Relaxed structures from a DFT study of an N vacancy near the interface of Si3N4 on the polar faces of Al0.25Ga0.75N

They can include metastable forms and reference structures, such as a clean host or a free molecule. Learned potentials proposed many of the starting structures, and made any amorphous part.

A periodic cell (Al20Ga55H21N145Si50, charge -1), relaxed in r2SCAN:
291
Lattice="11.4786 0 0 -0.4415 11.4701 0 -0.3003 -0.2072 23.7841" pbc="T T T"
N 0.042 6.497 0.618
N 9.222 4.34 0.671
N 7.024 1.954 0.804
N 3.901 2.643 0.779
N 6.068 5.001 0.752
N 0.825 3.382 0.897
N 3.111 5.751 0.945
N 8.308 7.315 0.913
N 5.24 8.01 0.937
N 2.117 8.849 0.883
N 10.556 9.628 0.891
N 7.487 10.371 0.91
N 4.351 11.117 0.899
N 1.651 0.375 1.009
N 10.138 1.18 0.983
Ga 8.774 2.414 1.328
Ga 6.609 0.255 1.44
Ga 5.722 3.156 1.387
Ga 2.624 4.026 1.434
Ga 11.001 4.743 1.411
Ga 7.831 5.502 1.441
Ga 1.798 6.988 1.383
Ga 10.155 7.793 1.352
Al 0.831 10.141 1.444
Al 9.252 10.939 1.43
Ga 3.352 0.903 1.508
Al 0.366 1.588 1.486
Al 4.768 6.239 1.45
Ga 6.987 8.604 1.504
Ga 3.901 9.296 1.503
N 10.975 4.771 3.328
N 10.104 7.78 3.309
N 9.205 10.845 3.337
N 6.556 0.165 3.386
N 3.499 0.93 3.434
N 0.395 1.703 3.394
N 8.759 2.503 3.353
N 5.664 3.286 3.359
N 2.597 4.014 3.398
N 7.826 5.506 3.362
N 4.825 6.292 3.378
N 1.74 7.065 3.384
N 6.947 8.576 3.424
N 3.896 9.291 3.438
N 0.857 10.031 3.361
Ga 10.086 1.198 3.931
Al 3.048 5.786 3.918
Ga 1.697 0.393 3.968
Ga 6.992 1.983 3.962
Ga 3.915 2.731 4.007
Ga 0.83 3.474 3.992
Ga 9.204 4.254 3.981
Al 6.088 5.019 3.969
Ga -0.032 6.545 3.983
Ga 8.324 7.304 3.963
Al 5.218 8.044 3.999
Al 2.138 8.813 4
Ga 10.545 9.587 3.959
Ga 7.449 10.377 4.008
Ga 4.363 11.11 4.029
N 2.996 5.812 5.847
N 1.698 0.425 5.931
N 10.086 1.2 5.911
N 6.971 1.931 5.933
N 3.895 2.731 5.947
N 0.777 3.527 5.945
N 9.247 4.286 5.93
N 6.105 5.016 5.858
N -0.04 6.525 5.939
N 8.323 7.332 5.903
N 5.193 8.102 5.885
N 2.163 8.818 5.902
N 10.532 9.613 5.907
N 7.406 10.422 5.952
N 4.372 11.106 5.985
Al 6.54 0.188 6.544
Ga 0.374 1.714 6.546
Ga 8.755 2.475 6.512
Ga 5.665 3.239 6.545
Ga 2.567 4.027 6.531
Al 10.978 4.778 6.53
Ga 7.865 5.538 6.502
Ga 4.77 6.295 6.502
Al 1.711 7.061 6.473
Ga 10.1 7.836 6.525
Ga 6.973 8.612 6.507
Al 3.894 9.343 6.504
Ga 0.826 10.11 6.549
Ga 9.204 10.891 6.539
Ga 3.459 0.94 6.562
N 6.527 0.205 8.446
N 10.974 4.778 8.425
N 7.808 5.547 8.438
N 1.701 7.07 8.358
N 6.94 8.611 8.448
N 3.918 9.323 8.393
N 3.42 0.993 8.521
N 0.4 1.697 8.519
N 8.743 2.495 8.461
N 5.621 3.278 8.503
N 2.599 3.994 8.49
N 4.815 6.306 8.463
N 10.078 7.887 8.465
N 0.829 10.175 8.514
N 9.195 10.902 8.494
Ga 9.181 4.306 9.028
Al 6.092 5.029 9.05
Ga -0.066 6.591 9.015
Ga 8.296 7.346 9.03
Al 5.215 8.083 9.002
Al 1.703 0.452 9.127
Ga 10.076 1.225 9.094
Ga 6.97 1.99 9.091
Al 3.887 2.747 9.099
Ga 0.824 3.51 9.126
Ga 3.007 5.808 9.066
Ga 2.144 8.834 9.055
Ga 7.414 10.394 9.081
Ga 4.3 11.128 9.058
Ga 10.536 9.668 9.162
N 6.103 5.016 10.944
N -0.072 6.647 10.935
N 8.308 7.381 10.943
N 5.203 8.103 10.877
N 1.663 0.473 11.028
N 10.052 1.296 11.041
N 3.885 2.77 10.996
N 9.165 4.327 10.952
N 2.942 5.859 11.007
N 2.164 8.79 10.996
N 7.412 10.412 11.047
N 4.255 11.062 11.001
N 7.024 1.989 11.064
N 0.794 3.508 11.13
N 10.523 9.738 11.171
Ga 10.936 4.876 11.53
Ga 4.76 6.312 11.523
Al 3.901 9.276 11.532
Ga 6.455 0.174 11.594
Al 0.339 1.71 11.625
Al 8.775 2.587 11.56
Ga 5.651 3.242 11.608
Ga 7.83 5.625 11.608
Al 1.62 7.077 11.611
Ga 10.052 7.904 11.633
Ga 6.954 8.603 11.576
Ga 3.441 0.967 11.695
Ga 2.588 4.077 11.747
Ga 0.913 10.128 11.727
Ga 9.122 11.018 11.718
H 0.233 1.498 13.202
H 3.619 1.119 13.255
N 6.155 0.087 13.445
N 8.976 2.959 13.358
N 5.003 6.214 13.409
N 10.751 5.25 13.456
N 8.024 5.77 13.541
N 1.301 7.213 13.472
N 9.898 7.851 13.542
N 6.937 8.347 13.48
N 4.041 8.758 13.451
N 1.601 9.925 13.536
N 2.948 4.391 13.6
N 5.612 3.222 13.722
N 9.069 -0.024 13.808
H 4.202 9.701 13.841
H 6.58 3.531 13.879
H -0.042 4.593 13.87
Si 9.133 4.577 13.949
Si -0.279 6.892 14.133
Si 8.302 7.434 14.072
Si 5.431 7.716 14.065
Si 2.334 8.419 14.112
Si 4.542 4.775 14.154
H 0.502 2.701 14.251
H 9.364 10.912 14.295
Si 5.747 1.46 14.448
Si 8.938 1.729 14.529
Si 7.001 11.201 14.525
N 0.587 3.461 14.936
Si 1.185 10.729 14.922
Si 2.185 4.015 15.071
N 7.373 1.433 15.156
N 1.584 0.926 15.289
N -0.436 10.509 15.549
N 3.428 2.881 15.617
N 9.222 4.263 15.609
N 4.757 0.692 15.745
N 10.22 1.809 15.682
N 5.527 7.804 15.788
N 8.297 7.838 15.8
N 2.669 8.197 15.797
N 4.688 5.032 15.862
N -0.449 6.829 15.896
N 6.627 10.288 15.903
Si 3.086 1.322 16.032
Si 10.69 3.458 15.999
Si -0.009 0.733 16.062
N 1.94 5.341 16.221
H 9.022 5.014 16.261
Si 6.896 8.647 16.444
Si 2.447 9.756 16.579
H 6.703 2.427 16.692
Si 4.641 3.531 16.682
Si 9.678 7.549 16.778
Si 4.147 8.058 16.757
Si 5.238 11.015 16.765
Si 3.425 5.478 17.03
Si 0.52 5.851 17.035
N 4.095 9.782 17.12
Si -0.281 10.145 17.226
N 5.992 2.766 17.352
N -0.358 4.241 17.44
N -0.23 0.293 17.735
N 2.643 1.421 17.669
N 10.092 8.977 17.693
N 1.321 9.937 17.842
H 6.753 6.052 17.921
N 3.867 6.816 17.943
H 8.95 2.151 18.035
N 3.598 4.036 17.956
N 9.325 6.401 18.001
H 2.118 0.658 18.061
N 6.567 0.259 18.191
N 6.802 8.902 18.188
N 0.623 6.862 18.501
Si 2.943 2.709 18.73
Si 6.023 1.798 18.782
N 9.623 2.204 18.799
Si 10.103 3.9 18.872
Si 7.865 5.965 18.88
Si 7.036 10.455 18.968
Si 10.401 0.715 19.16
Si 10.6 6.443 19.205
N 8.473 4.448 19.358
Si 9.957 9.232 19.375
N 8.826 10.72 19.504
N 4.359 2.019 19.622
Si 1.468 10.13 19.561
Si 4.156 6.203 19.664
N 1.722 3.021 19.878
N -0.418 4.904 19.902
Si 6.408 8.226 19.877
N 4.165 10.552 19.884
N 5.198 4.946 19.961
N -0.184 10.053 20.01
Si 1.514 7.213 20.1
N 10.015 7.723 20.138
N 2.251 8.727 20.135
N 2.257 0.249 20.232
N 6.642 2.501 20.213
N 2.474 5.805 20.224
N 4.816 7.744 20.222
N 7.528 6.997 20.268
Si 3.962 0.44 20.465
Si 5.139 3.413 20.539
Si 1.223 4.566 20.524
N 6.735 9.826 20.546
N 11.141 1.192 20.67
Si 7.855 3.56 20.705
Si 3.857 9.119 20.692
Si 1.333 1.56 20.8
H -0.361 10.471 20.915
Si 8.863 7.409 21.348
Si 8.207 10.295 21.322
N 9.18 3.13 21.735
N 0.628 7.195 21.662
H 0.172 8.101 21.728
N 8.895 0.388 22.021
Si 10.119 1.713 22.014
N 7.188 4.518 22.078
N 8.776 8.932 22.108
N 4.208 0.768 22.185
N 4.6 3.476 22.18
N 0.666 4.55 22.226
N 9.523 6.031 22.287
N 1.885 2.11 22.354
N 3.901 9.287 22.396
H 5.059 6.117 22.468
Si -0.205 6.023 22.617
H 8.15 0.669 22.659
Si 8.767 4.497 22.741
Si 3.563 2.266 22.833
Si 5.627 4.79 22.755
Si 0.514 2.977 22.961
Si 3.93 10.779 22.993
H 1.94 8.626 23.649
H 10.125 9.414 23.65
H 7.982 7.167 23.682
H 4.847 7.924 23.703
H 7.209 10.061 23.679

A periodic cell (Al20Ga55H21N145Si50, charge -1), relaxed in r2SCAN:
291
Lattice="11.4786 0 0 -0.4415 11.4701 0 -0.3003 -0.2072 23.7841" pbc="T T T"
N 10.23 1.202 0.516
N 0.029 6.564 0.6
N 9.177 4.395 0.721
N 7.049 2.018 0.827
N 3.857 2.656 0.807
N 6.064 4.995 0.757
N 2.139 8.874 0.843
N 10.601 9.645 0.832
N 0.764 3.489 0.882
N 3.109 5.774 0.942
N 8.312 7.335 0.91
N 5.261 8.024 0.912
N 7.563 10.38 0.945
N 4.364 11.139 0.914
N 1.647 0.4 1.003
Ga 6.612 0.261 1.337
Ga 8.779 2.496 1.288
Ga 10.145 7.835 1.343
Al 9.3 10.943 1.317
Al 0.427 1.656 1.399
Ga 5.694 3.154 1.409
Ga 2.613 4.056 1.436
Ga 10.96 4.836 1.441
Ga 7.813 5.544 1.449
Al 4.766 6.273 1.432
Ga 1.812 7.038 1.356
Ga 3.926 9.362 1.432
Al 0.872 10.158 1.41
Ga 3.394 0.842 1.462
Ga 6.995 8.635 1.492
N 9.254 10.929 3.236
N 0.368 1.745 3.304
N 8.814 2.511 3.288
N 10.97 4.828 3.342
N 10.103 7.826 3.296
N 0.871 10.055 3.331
N 6.578 0.202 3.353
N 3.498 0.953 3.417
N 5.665 3.309 3.365
N 2.589 4.04 3.394
N 7.822 5.533 3.37
N 4.832 6.316 3.363
N 1.743 7.097 3.365
N 6.963 8.607 3.419
N 3.909 9.31 3.412
Ga 1.699 0.426 3.909
Ga 7.01 1.995 3.914
Al 3.05 5.816 3.9
Ga 10.56 9.635 3.92
Ga 7.472 10.426 3.944
Ga 10.108 1.229 3.953
Ga 3.909 2.742 3.991
Ga 0.821 3.508 3.968
Ga 9.204 4.281 3.965
Al 6.085 5.045 3.968
Ga -0.022 6.601 3.981
Ga 8.326 7.336 3.958
Al 5.224 8.078 3.976
Al 2.162 8.845 3.973
Ga 4.382 11.132 3.979
N 2.999 5.837 5.834
N 1.694 0.455 5.891
N 10.096 1.224 5.906
N 6.99 1.958 5.901
N 3.898 2.753 5.936
N 0.778 3.544 5.923
N 9.248 4.301 5.913
N 6.107 5.038 5.856
N -0.034 6.553 5.935
N 8.332 7.352 5.899
N 5.201 8.123 5.87
N 2.168 8.844 5.885
N 10.534 9.643 5.875
N 7.429 10.448 5.91
N 4.382 11.128 5.96
Al 6.552 0.21 6.505
Ga 3.464 0.954 6.529
Ga 0.387 1.735 6.541
Ga 8.758 2.497 6.507
Ga 5.672 3.255 6.524
Ga 2.571 4.049 6.511
Al 10.98 4.8 6.513
Ga 7.869 5.558 6.491
Ga 4.774 6.32 6.49
Al 1.719 7.089 6.462
Ga 10.106 7.866 6.51
Ga 6.98 8.641 6.481
Al 3.903 9.368 6.48
Ga 0.832 10.138 6.519
Ga 9.209 10.909 6.528
N 6.536 0.221 8.421
N 10.977 4.792 8.411
N 7.816 5.559 8.431
N 1.709 7.087 8.352
N 6.944 8.629 8.431
N 3.924 9.337 8.378
N 3.422 1.005 8.501
N 0.406 1.711 8.512
N 8.75 2.509 8.456
N 5.627 3.289 8.491
N 2.602 4.009 8.476
N 4.82 6.319 8.456
N 10.086 7.907 8.454
N 0.833 10.192 8.493
N 9.201 10.918 8.484
Ga 9.186 4.319 9.024
Al 6.097 5.04 9.038
Ga -0.06 6.606 9.001
Ga 8.301 7.362 9.013
Al 5.22 8.096 8.99
Ga 2.149 8.855 9.044
Ga 4.308 11.143 9.035
Al 1.71 0.463 9.117
Ga 10.081 1.239 9.087
Ga 6.974 2.001 9.08
Al 3.89 2.758 9.081
Ga 0.83 3.524 9.115
Ga 3.013 5.82 9.057
Ga 10.545 9.685 9.149
Ga 7.417 10.41 9.066
N 6.108 5.02 10.939
N -0.066 6.652 10.924
N 8.314 7.387 10.931
N 5.205 8.104 10.872
N 1.668 0.476 11.023
N 10.056 1.301 11.038
N 3.886 2.777 10.986
N 9.17 4.327 10.953
N 2.945 5.859 11.004
N 2.165 8.803 10.994
N 7.415 10.419 11.039
N 4.26 11.068 10.986
N 7.028 1.994 11.062
N 0.796 3.512 11.121
N 10.528 9.746 11.163
Ga 10.943 4.881 11.523
Ga 4.762 6.309 11.521
Al 3.906 9.282 11.523
Ga 6.456 0.179 11.588
Al 0.345 1.715 11.621
Al 8.78 2.588 11.567
Ga 5.652 3.246 11.6
Ga 7.837 5.63 11.598
Al 1.627 7.084 11.6
Ga 10.061 7.91 11.616
Ga 6.958 8.607 11.564
Ga 3.447 0.973 11.681
Ga 2.586 4.079 11.745
Ga 0.914 10.135 11.739
Ga 9.127 11.023 11.706
H 3.631 1.119 13.248
H 0.244 1.499 13.199
N 6.144 0.077 13.441
N 8.982 2.948 13.373
N 4.984 6.189 13.418
N 4.035 8.755 13.45
N 10.76 5.242 13.454
N 8.034 5.771 13.533
N 1.318 7.199 13.461
N 9.916 7.847 13.526
N 6.938 8.331 13.468
N 2.927 4.356 13.616
N 1.55 9.911 13.575
N 5.587 3.207 13.729
N 9.061 -0.021 13.822
H 4.208 9.695 13.842
H 6.555 3.513 13.901
H -0.042 4.578 13.872
Si 9.139 4.575 13.946
Si 5.43 7.696 14.05
Si -0.261 6.886 14.117
Si 8.319 7.434 14.055
Si 2.33 8.412 14.121
Si 4.52 4.749 14.168
H 0.465 2.669 14.281
H 9.349 10.911 14.313
Si 5.716 1.443 14.446
Si 6.99 11.204 14.522
Si 8.923 1.723 14.553
N 0.552 3.437 14.959
Si 1.133 10.705 14.975
Si 2.154 3.979 15.081
N 7.344 1.429 15.16
N 1.531 0.906 15.328
N 9.215 4.274 15.608
N 10.177 1.789 15.748
N 3.38 2.851 15.659
N -0.456 10.498 15.682
N 4.726 0.664 15.75
N 5.549 7.77 15.771
N 8.337 7.867 15.781
N 2.683 8.156 15.807
N 4.657 4.982 15.887
N -0.415 6.84 15.883
N 6.623 10.284 15.899
Si 10.657 3.438 16.027
Si 3.041 1.284 16.055
Si -0.05 0.72 16.176
H 9.039 5.042 16.247
N 1.915 5.298 16.243
Si 6.911 8.636 16.405
Si 2.457 9.722 16.591
H 6.646 2.371 16.714
Si 4.59 3.484 16.719
Si 9.742 7.619 16.749
Si 4.171 8.017 16.748
Si 5.22 10.986 16.757
Si 3.396 5.436 17.048
Si 0.492 5.817 17.04
N 4.115 9.733 17.115
N 5.936 2.711 17.377
Si -0.231 10.168 17.374
N 11.077 4.211 17.475
N 2.586 1.393 17.689
H 6.806 6.123 17.774
N 10.137 8.974 17.756
N 11.222 0.307 17.884
N 9.408 6.438 17.942
N 3.927 6.752 17.947
N 1.394 9.957 17.886
N 3.571 4.01 18.036
H 2.09 0.616 18.097
N 6.81 8.853 18.146
N 6.504 0.205 18.228
H 8.911 2.094 18.297
N 0.652 6.793 18.515
Si 7.941 6.078 18.712
Si 5.947 1.748 18.808
Si 2.827 2.664 18.768
Si 10.062 3.872 18.929
Si 7.038 10.402 18.935
N 9.637 2.189 19.008
Si 10.617 6.444 19.221
N 8.396 4.512 19.254
Si 10.358 0.656 19.368
Si 10.014 9.213 19.446
N 4.247 1.962 19.647
Si 4.224 6.129 19.65
Si 1.712 10.121 19.61
N 8.794 10.647 19.589
Si 6.367 8.175 19.821
N 3.681 10.489 19.84
N 1.578 2.972 19.919
N 11.007 4.897 19.94
N 5.418 4.796 20.005
N -0.073 9.956 20.03
Si 1.564 7.12 20.078
N 2.286 8.582 20.13
N 6.578 2.514 20.201
N 2.55 5.705 20.204
N 7.5 6.932 20.185
N 4.821 7.656 20.242
N 9.967 7.686 20.155
N 2.082 0.32 20.284
Si 7.145 4.132 20.336
Si 1.204 4.557 20.528
N 6.579 9.775 20.463
Si 3.753 0.441 20.598
Si 4.997 3.216 20.619
Si 3.813 9.039 20.795
Si 1.149 1.535 20.94
H -0.26 10.49 20.872
N 10.984 0.965 21.03
Si 8.808 7.342 21.336
Si 7.982 10.197 21.356
N 0.624 7.23 21.6
H 0.274 8.183 21.582
N 8.493 0.322 22.02
N 7.321 4.331 22.075
N 8.603 8.841 22.104
N 4.07 0.786 22.224
N 4.498 3.49 22.217
N 0.778 4.747 22.225
N 9.528 5.967 22.254
Si 9.853 1.299 22.44
N 10.107 3.041 22.434
H 5.323 6.04 22.359
N 3.944 9.348 22.419
H 7.612 0.518 22.524
N 1.651 2.191 22.452
Si -0.203 6.13 22.603
Si 8.933 4.371 22.742
Si 5.704 4.69 22.796
Si 3.431 2.232 22.879
Si 0.386 3.286 22.949
Si 4.602 10.83 22.935
H 2.008 8.701 23.612
H 10.212 9.399 23.592
H 7.969 7.207 23.68
H 4.863 7.987 23.676
H 7.062 10.157 23.724

A periodic cell (Al20Ga55H21N145Si50, charge -1), relaxed in r2SCAN:
291
Lattice="11.4786 0 0 -0.4415 11.4701 0 -0.3003 -0.2072 23.7841" pbc="T T T"
H 7.325 10.435 0.194
N 10.273 1.223 0.493
N 0.09 6.625 0.508
N 9.223 4.417 0.687
N 7.074 1.988 0.825
N 3.897 2.651 0.808
N 0.816 3.533 0.848
N 6.11 4.989 0.755
N 10.647 9.682 0.843
N 4.416 11.087 0.83
N 3.158 5.787 0.935
N 8.362 7.356 0.922
N 5.327 8.033 0.928
N 2.192 8.897 0.906
N 1.696 0.414 0.996
N 7.644 10.396 1.19
Ga 8.821 2.497 1.259
Ga 1.88 7.114 1.302
Ga 10.206 7.868 1.325
Ga 6.658 0.251 1.431
Al 0.476 1.682 1.371
Ga 5.74 3.151 1.416
Ga 2.653 4.081 1.44
Ga 11.015 4.893 1.395
Ga 7.868 5.563 1.437
Al 4.807 6.272 1.449
Al 0.961 10.139 1.393
Al 9.375 10.975 1.383
Ga 3.437 0.83 1.456
Ga 3.906 9.313 1.46
Ga 7.06 8.634 1.569
N 0.409 1.773 3.288
N 8.847 2.52 3.274
N 11.006 4.851 3.309
N 10.15 7.845 3.294
N 9.322 10.959 3.303
N 6.59 0.218 3.406
N 3.546 0.948 3.406
N 5.702 3.319 3.368
N 2.631 4.046 3.395
N 7.861 5.544 3.364
N 4.869 6.326 3.374
N 1.781 7.086 3.383
N 3.973 9.324 3.441
N 0.901 10.093 3.355
N 7.003 8.601 3.486
Ga 1.729 0.443 3.907
Ga 7.049 2.014 3.933
Ga 9.246 4.293 3.946
Al 3.08 5.827 3.908
Al 2.193 8.852 3.932
Ga 10.615 9.651 3.947
Ga 10.159 1.259 3.97
Ga 3.945 2.743 3.989
Ga 0.854 3.531 3.957
Al 6.124 5.057 3.971
Ga 0.022 6.615 3.979
Ga 8.384 7.341 3.974
Al 5.262 8.083 4.012
Ga 7.521 10.439 3.953
Ga 4.406 11.131 4.028
N 3.031 5.842 5.849
N 1.723 0.471 5.901
N 10.13 1.242 5.924
N 7.02 1.969 5.915
N 3.924 2.755 5.938
N 0.804 3.555 5.922
N 9.28 4.308 5.904
N 6.136 5.046 5.86
N -0.007 6.562 5.943
N 8.37 7.36 5.918
N 5.224 8.128 5.902
N 2.195 8.856 5.88
N 10.568 9.651 5.905
N 7.458 10.461 5.928
N 4.401 11.136 5.997
Al 6.578 0.217 6.519
Ga 8.788 2.51 6.514
Ga 5.697 3.263 6.526
Ga 2.597 4.058 6.511
Al 11.008 4.812 6.513
Ga 7.9 5.565 6.488
Ga 4.8 6.325 6.504
Al 1.747 7.106 6.462
Ga 10.143 7.876 6.528
Ga 7.008 8.65 6.487
Al 3.916 9.37 6.498
Ga 0.87 10.147 6.53
Ga 9.242 10.92 6.537
Ga 3.483 0.965 6.552
Ga 0.42 1.746 6.557
N 6.549 0.224 8.433
N 10.997 4.801 8.415
N 7.833 5.566 8.428
N 1.73 7.108 8.365
N 6.956 8.636 8.441
N 3.929 9.341 8.402
N 3.434 1.013 8.53
N 0.429 1.71 8.539
N 8.764 2.514 8.463
N 5.64 3.294 8.493
N 2.618 4.016 8.481
N 4.835 6.327 8.472
N 10.112 7.921 8.477
N 0.858 10.205 8.524
N 9.224 10.925 8.498
Ga 9.202 4.326 9.015
Al 6.112 5.045 9.034
Ga -0.034 6.616 9.012
Ga 8.319 7.373 9.004
Al 5.229 8.106 9.005
Ga 4.32 11.142 9.043
Ga 10.095 1.244 9.1
Ga 6.984 2.004 9.084
Al 3.905 2.769 9.086
Ga 0.845 3.53 9.116
Ga 3.024 5.83 9.062
Ga 2.161 8.867 9.091
Ga 7.438 10.416 9.068
Al 1.729 0.465 9.161
Ga 10.57 9.702 9.177
N 9.172 4.332 10.94
N 6.115 5.024 10.928
N -0.042 6.659 10.94
N 8.325 7.402 10.918
N 5.199 8.115 10.896
N 3.892 2.785 10.996
N 2.948 5.862 11.012
N 7.423 10.423 11.034
N 4.255 11.064 10.999
N 1.692 0.475 11.11
N 10.056 1.308 11.052
N 7.02 1.985 11.064
N 0.796 3.512 11.117
N 2.167 8.817 11.066
N 10.55 9.771 11.21
Ga 10.942 4.882 11.505
Ga 4.768 6.304 11.514
Ga 6.462 0.166 11.592
Al 0.337 1.726 11.64
Al 8.766 2.595 11.554
Ga 5.664 3.257 11.615
Ga 7.841 5.644 11.567
Ga 10.073 7.92 11.602
Ga 6.965 8.616 11.553
Al 3.91 9.281 11.591
Ga 3.489 0.99 11.665
Ga 2.574 4.081 11.742
Al 1.645 7.083 11.652
Ga 9.114 11.037 11.746
Ga 0.932 10.125 11.853
H 0.196 1.538 13.215
H 3.893 1.201 13.299
N 6.045 -0.048 13.421
N 8.883 2.971 13.356
N 10.732 5.216 13.427
N 4.965 6.166 13.41
N 6.932 8.336 13.449
N 8.015 5.804 13.491
N 1.335 7.159 13.52
N 9.931 7.84 13.503
N 4.009 8.714 13.545
N 2.884 4.318 13.615
N 5.522 3.195 13.691
N 8.943 0.01 13.804
H -0.08 4.549 13.85
N 1.543 9.839 13.791
H 6.488 3.436 13.94
Si 9.084 4.59 13.912
H 4.195 9.655 13.931
Si 8.326 7.449 14.018
Si 5.446 7.663 14.034
Si 4.486 4.718 14.137
Si -0.273 6.848 14.091
H 0.38 2.667 14.241
Si 2.333 8.337 14.29
Si 5.472 1.329 14.353
H 9.261 11.001 14.35
Si 8.755 1.738 14.517
Si 6.886 11.196 14.522
N 0.492 3.394 14.964
N 7.166 1.418 15.095
Si 2.114 3.913 15.078
Si 0.821 10.604 15.065
N 1.45 0.811 15.326
N 10.595 10.658 15.462
N 3.329 2.75 15.635
N 9.134 4.328 15.577
N 10.01 1.845 15.719
N 8.363 7.88 15.737
N 4.577 0.495 15.756
N -0.455 6.764 15.834
N 5.639 7.704 15.75
N 4.609 4.919 15.854
N 6.532 10.262 15.905
Si 10.547 3.453 15.984
N 2.728 7.972 15.972
Si -0.192 0.808 16.083
Si 2.946 1.194 16.075
H 8.982 5.113 16.198
N 1.886 5.206 16.26
Si 6.954 8.642 16.375
H 6.553 2.23 16.616
Si 4.548 3.413 16.67
Si 9.738 7.568 16.712
Si 4.298 7.91 16.728
N 1.182 9.989 16.686
Si 5.097 10.88 16.801
Si 3.385 5.387 17.041
Si 0.419 5.712 16.972
Si -0.465 10.198 17.097
N 5.894 2.632 17.309
N 4.111 9.558 17.296
N 11.005 4.174 17.434
Si 2.393 9.104 17.379
N 2.51 1.332 17.712
H 6.763 6.08 17.715
N 10.159 8.925 17.697
N 11.222 0.314 17.79
N 9.358 6.423 17.914
N 4.031 6.67 17.944
N 3.569 3.95 18.002
H 1.855 0.657 18.082
N 6.878 8.835 18.12
N 6.427 0.161 18.243
H 8.848 2.119 18.25
N 0.537 6.682 18.384
Si 2.79 2.644 18.735
Si 7.898 6.032 18.651
Si 5.931 1.736 18.77
N 9.594 2.19 18.94
Si 10.025 3.866 18.893
Si 7.076 10.422 18.915
N 1.979 8.733 19.044
N 8.362 4.486 19.211
Si 10.539 6.462 19.213
Si 10.295 0.655 19.268
N 8.765 10.692 19.315
Si 9.943 9.294 19.375
N 4.222 1.972 19.636
Si 4.218 6.177 19.662
Si 1.536 7.224 19.716
Si 6.396 8.11 19.685
N 1.569 3.036 19.882
N 10.957 4.903 19.907
N 3.644 10.488 19.942
N 5.393 4.831 20.013
N -0.15 10.018 20.042
N 2.519 5.818 20.057
N 7.46 6.87 20.131
N 9.867 7.763 20.102
N 6.545 2.535 20.157
N 4.803 7.747 20.241
Si 1.664 10.079 20.184
N 2.08 0.384 20.296
Si 7.141 4.138 20.327
N 6.394 9.735 20.398
Si 1.181 4.641 20.453
Si 3.744 0.509 20.569
Si 4.976 3.247 20.582
H -0.449 10.661 20.776
N 10.987 1.022 20.935
Si 1.133 1.611 20.902
Si 4.541 9.415 20.883
N 0.656 7.324 21.304
Si 8.73 7.391 21.318
H 0.174 8.22 21.298
H 1.844 9.538 21.548
N 8.529 0.379 21.924
Si 7.381 10.18 21.87
N 7.359 4.338 22.055
N 8.317 8.791 22.134
N 4.099 0.76 22.226
N 4.525 3.471 22.204
N 0.828 4.827 22.16
N 9.571 6.028 22.187
H 7.739 0.798 22.428
Si 9.895 1.314 22.362
N 1.686 2.245 22.415
N 10.171 3.078 22.4
H 5.341 6.018 22.36
Si -0.129 6.238 22.482
Si 8.994 4.418 22.707
Si 5.743 4.672 22.8
N 6.085 10.592 22.83
Si 3.445 2.243 22.889
Si 0.433 3.363 22.916
Si 4.461 10.777 22.889
H 10.293 9.474 23.604
H 7.994 7.307 23.698
H 5.042 7.88 23.692
